Relaxed crystal structures

PbAl2O(BO3)2 (R32), relaxed in HSE06:
{"group": "R32", "cell": {"a": 4.922, "c": 24.342}, "sites": [["Pb", "3a", 0, 0, 0], ["Al", "6c", 0, 0, 0.4311], ["B", "6c", 0, 0, 0.2639], ["O", "3b", 0, 0, 0.5], ["O", "18f", 0.03, 0.4246, 0.9329]]}

SrAl2O(BO3)2 (R32), relaxed in HSE06:
{"group": "R32", "cell": {"a": 4.898, "c": 24.194}, "sites": [["Sr", "3a", 0, 0, 0], ["Al", "6c", 0, 0, 0.4307], ["B", "6c", 0, 0, 0.2647], ["O", "3b", 0, 0, 0.5], ["O", "18f", 0.0297, 0.4211, 0.9339]]}

CaAl2O(BO3)2 (R32), relaxed in HSE06:
{"group": "R32", "cell": {"a": 4.802, "c": 23.659}, "sites": [["Ca", "3a", 0, 0, 0], ["Al", "6c", 0, 0, 0.4292], ["B", "6c", 0, 0, 0.2672], ["O", "3b", 0, 0, 0.5], ["O", "18f", 0.0318, 0.4021, 0.9359]]}

KAl2(BO3)2F (R32), relaxed in HSE06:
{"group": "R32", "cell": {"a": 5.017, "c": 24.586}, "sites": [["K", "3a", 0, 0, 0], ["Al", "6c", 0, 0, 0.4276], ["B", "6c", 0, 0, 0.2571], ["F", "3b", 0, 0, 0.5], ["O", "18f", 0.0342, 0.434, 0.925]]}

KNa(BF4)2 (R32), relaxed in HSE06:
{"group": "R32", "cell": {"a": 4.967, "c": 23.37}, "sites": [["Na", "3a", 0, 0, 0], ["K", "3b", 0, 0, 0.5], ["B", "6c", 0, 0, 0.2505], ["F", "6c", 0, 0, 0.1904], ["F", "18f", 0.3986, 0.0695, 0.0636]]}

NaLi(BF4)2 (R32), relaxed in HSE06:
{"group": "R32", "cell": {"a": 4.644, "c": 22.003}, "sites": [["Li", "3a", 0, 0, 0], ["Na", "3b", 0, 0, 0.5], ["B", "6c", 0, 0, 0.2522], ["F", "6c", 0, 0, 0.1883], ["F", "18f", 0.3734, 0.0585, 0.0611]]}

RbNa(BF4)2 (R32), relaxed in HSE06:
{"group": "R32", "cell": {"a": 5.071, "c": 24.151}, "sites": [["Na", "3a", 0, 0, 0], ["Rb", "3b", 0, 0, 0.5], ["B", "6c", 0, 0, 0.2538], ["F", "6c", 0, 0, 0.1956], ["F", "18f", 0.3965, 0.0835, 0.061]]}

KNa(BF4)2 (R-3), relaxed in HSE06:
{"group": "R-3", "cell": {"a": 4.992, "c": 22.933}, "sites": [["Na", "3a", 0, 0, 0], ["K", "3b", 0, 0, 0.5], ["B", "6c", 0, 0, 0.2514], ["F", "6c", 0, 0, 0.1902], ["F", "18f", 0.4013, 0.0692, 0.0624]]}
